Relaxed surfaces of CrRu3Si2 (P-3m1)

Miller indices refer to the conventional cell with roughly a = 4.1 Å, c = 5.1 Å. A slab's termination, or an adsorbate's site, needn't be the most stable one. Unless it was free, the lattice is the bulk crystal's, which may come from another functional.

A (0001) slab (6 Cr, 18 Ru and 12 Si atoms), relaxed in r2SCAN:
36
Lattice="4.1381 0 0 0 7.1603 0 0 0 29.7045" pbc="T T F"
Ru 2.069 3.554 7.519
Si 0 4.823 8.17
Si 2.069 1.166 8.257
Ru 0 2.364 8.959
Ru 2.069 5.987 8.974
Cr 0 0.016 9.553
Cr 2.069 3.568 9.788
Ru 2.069 1.193 10.726
Ru 0 4.752 10.684
Si 0 2.376 11.402
Si 2.069 5.958 11.402
Ru 2.069 3.581 12.347
Ru 0 7.135 12.253
Si 2.069 1.184 13.23
Si 0 4.763 13.22
Ru 0 2.371 13.967
Ru 2.069 5.965 13.973
Cr 0 7.148 14.819
Cr 2.069 3.573 14.886
Ru 2.069 1.19 15.739
Ru 0 4.756 15.732
Si 0 2.377 16.475
Si 2.069 5.958 16.485
Ru 0 7.14 17.359
Ru 2.069 3.586 17.452
Si 2.069 1.185 18.303
Si 0 4.763 18.303
Ru 0 2.368 18.979
Ru 2.069 5.969 19.021
Cr 0 7.153 19.918
Cr 2.069 3.544 20.152
Ru 2.069 1.197 20.747
Ru 0 4.734 20.731
Si 0 2.395 21.448
Si 2.069 5.898 21.535
Ru 0 0.007 22.186

A (0001) slab (6 Cr, 18 Ru and 12 Si atoms), relaxed in r2SCAN with the first 12 atoms held:
36
Lattice="4.1381 0 0 0 7.1603 0 0 0 28.797" pbc="T T F"
Si 2.069 1.185 12.305
Si 0 4.765 12.305
Ru 0 2.379 13.06
Ru 2.069 5.959 13.06
Cr 2.069 3.57 13.945
Cr 0 7.151 13.945
Ru 2.069 1.182 14.829
Ru 0 4.762 14.829
Si 0 2.376 15.585
Si 2.069 5.956 15.585
Ru 2.069 3.568 16.492
Ru 0 7.148 16.492
Si 2.069 1.166 7.432
Si 0 4.746 7.432
Ru 0 2.386 8.115
Ru 2.069 5.967 8.115
Cr 2.069 3.577 8.659
Cr 0 7.157 8.659
Ru 2.069 1.189 9.832
Ru 0 4.769 9.832
Si 0 2.384 10.51
Si 2.069 5.964 10.51
Ru 2.069 3.574 11.361
Ru 0 7.154 11.361
Si 2.069 1.182 17.43
Si 0 4.762 17.43
Ru 0 2.375 18.148
Ru 2.069 5.955 18.148
Cr 2.069 3.571 19.068
Cr 0 7.151 19.068
Ru 2.069 1.183 19.887
Ru 0 4.763 19.887
Si 0 2.382 20.701
Si 2.069 5.962 20.701
Ru 2.069 3.577 21.428
Ru 0 7.157 21.428

A (11-20) slab (6 Cr, 18 Ru and 12 Si atoms), relaxed in r2SCAN:
36
Lattice="5.0948 0 0 0.0068 7.1603 0 0 0 24.7652" pbc="T T F"
Cr 0 0 7.09
Si 3.605 2.266 7.198
Ru 1.035 2.482 7.23
Ru 4.066 4.678 7.23
Si 1.497 4.895 7.198
Ru 2.547 0 7.369
Cr 0.003 3.58 9.223
Si 1.642 1.231 9.262
Ru 4.262 1.191 9.284
Si 3.46 5.93 9.262
Ru 0.84 5.97 9.284
Ru 2.551 3.58 9.369
Ru 2.547 0 11.303
Si 3.476 2.389 11.342
Si 1.626 4.772 11.342
Cr 0 0 11.361
Ru 0.901 2.382 11.367
Ru 4.201 4.779 11.367
Si 1.622 1.192 13.424
Ru 4.197 1.198 13.398
Cr 0.003 3.58 13.404
Ru 0.904 5.962 13.398
Si 3.48 5.969 13.424
Ru 2.551 3.58 13.463
Ru 2.547 0 15.396
Cr 0 0 15.542
Si 3.457 2.35 15.503
Ru 0.836 2.39 15.482
Si 1.645 4.811 15.503
Ru 4.266 4.771 15.482
Ru 2.551 3.58 17.396
Ru 4.063 1.098 17.536
Ru 1.039 6.063 17.536
Si 1.493 1.315 17.568
Si 3.609 5.845 17.568
Cr 0.003 3.58 17.676

A (10-12) slab (6 Cr, 18 Ru and 12 Si atoms), relaxed in r2SCAN:
36
Lattice="4.1381 0 0 0 8.7839 0 0 0 24.8986" pbc="T T F"
Cr 0 0.06 7.194
Si 0 2.881 7.243
Ru 2.069 4.381 7.302
Si 0 5.938 7.312
Ru 2.069 7.332 7.328
Ru 2.069 1.57 7.429
Ru 0 4.373 9.308
Cr 2.069 5.876 9.289
Si 2.069 8.778 9.275
Ru 0 1.436 9.38
Si 2.069 2.99 9.388
Ru 0 7.365 9.379
Si 0 5.852 11.348
Ru 2.069 1.465 11.384
Cr 0 2.949 11.414
Ru 2.069 4.441 11.433
Ru 2.069 7.344 11.414
Si 0 0.043 11.482
Si 2.069 2.942 13.417
Cr 2.069 0.037 13.484
Ru 0 1.521 13.515
Ru 0 4.426 13.485
Ru 0 7.329 13.465
Si 2.069 5.918 13.55
Ru 2.069 1.55 15.519
Ru 2.069 4.404 15.519
Si 0 8.779 15.51
Si 0 2.992 15.624
Cr 0 5.894 15.609
Ru 2.069 7.397 15.591
Ru 0 1.416 17.47
Ru 0 4.438 17.571
Si 2.069 5.832 17.586
Ru 0 7.389 17.597
Si 2.069 0.105 17.656
Cr 2.069 2.926 17.705

A (10-10) slab (4 Cr, 12 Ru and 8 Si atoms), relaxed in r2SCAN:
24
Lattice="4.1381 0 0 0 5.0948 0 0 0 27.5457" pbc="T T F"
Ru 2.069 0.923 7.342
Si 2.069 3.5 7.336
Cr 0 5.073 8.247
Ru 0 2.612 8.465
Si 2.069 1.647 9.612
Ru 2.069 4.238 9.647
Ru 0 0.886 10.749
Si 0 3.477 10.774
Cr 2.069 0.006 12.004
Ru 2.069 2.548 11.998
Si 0 1.636 13.149
Ru 0 4.208 13.164
Ru 2.069 0.897 14.38
Si 2.069 3.469 14.396
Cr 0 0.004 15.541
Ru 0 2.557 15.547
Si 2.069 1.629 16.77
Ru 2.069 4.219 16.796
Ru 0 0.867 17.898
Si 0 3.459 17.933
Ru 2.069 2.493 19.08
Cr 2.069 0.032 19.298
Si 0 1.606 20.209
Ru 0 4.183 20.202

A (10-13) slab (14 Cr, 42 Ru and 28 Si atoms), relaxed in r2SCAN:
84
Lattice="8.27 0 0 -2.0624 11.897 0 0 0 25.1603" pbc="T T F"
Ru 2.08 10.606 7.42
Si 0.02 9.207 7.622
Si 4.143 9.218 7.634
Ru 2.073 7.814 7.816
Ru 6.2 7.867 7.829
Cr 0.024 6.359 7.924
Cr 4.139 6.365 7.926
Ru 2.083 4.911 8.433
Ru 6.217 4.932 8.419
Si 0.008 3.63 8.468
Si 4.156 3.622 8.478
Ru 2.071 2.124 8.779
Ru 6.224 2.126 8.792
Si 4.143 0.652 8.992
Si 0.012 0.621 9.089
Cr 6.216 9.758 9.306
Ru -0.004 11.142 9.268
Ru 4.162 11.149 9.271
Cr 2.078 9.661 9.5
Ru 0.014 8.204 9.85
Ru 4.135 8.203 9.859
Si 2.074 6.806 9.989
Si 6.214 6.812 9.981
Ru 0.01 5.408 10.33
Ru 4.151 5.41 10.33
Si 2.079 3.892 10.602
Si 6.216 3.896 10.595
Ru 4.146 2.512 10.741
Ru 0.012 2.514 10.755
Cr 2.079 1.045 11.006
Cr 6.212 1.037 11.037
Ru 2.086 11.485 11.337
Ru 6.211 11.483 11.374
Si 0.009 10.087 11.48
Si 4.152 10.09 11.476
Ru 6.219 8.64 11.749
Ru 2.071 8.616 11.83
Si 0.009 7.17 12.159
Si 4.148 7.168 12.159
Ru 2.077 5.755 12.31
Ru 6.216 5.755 12.31
Cr 0.011 4.294 12.586
Cr 4.144 4.289 12.574
Ru 2.078 2.828 12.85
Ru 6.21 2.827 12.85
Si 0.008 1.414 13.002
Si 4.147 1.413 13.002
Ru 0.023 11.863 13.331
Ru 4.145 11.839 13.412
Si 2.084 10.393 13.681
Si 6.212 10.389 13.684
Ru 0.007 8.995 13.824
Ru 4.153 8.997 13.787
Cr 6.214 7.545 14.124
Cr 2.076 7.537 14.155
Ru 0.01 6.07 14.42
Ru 4.144 6.068 14.405
Si 2.077 4.69 14.559
Si 6.21 4.686 14.565
Ru 0.004 3.172 14.83
Ru 4.146 3.175 14.831
Si 2.081 1.777 15.172
Si 6.212 1.771 15.18
Ru 0.02 0.38 15.301
Ru 4.141 0.378 15.31
Cr 0.016 10.819 15.661
Ru 2.098 9.337 15.893
Ru 6.202 9.331 15.89
Cr 4.147 10.721 15.855
Si 4.144 7.962 16.072
Si 0.013 7.931 16.168
Ru 2.085 6.459 16.382
Ru 6.202 6.457 16.369
Ru 2.073 3.672 16.727
Ru 6.209 3.65 16.742
Si 0 4.96 16.683
Si 4.148 4.953 16.693
Cr 0.017 2.217 17.235
Cr 4.132 2.223 17.237
Ru 6.225 0.715 17.332
Ru 2.082 0.769 17.345
Si 2.073 11.272 17.538
Si 6.221 11.262 17.527
Ru 0.014 9.873 17.741
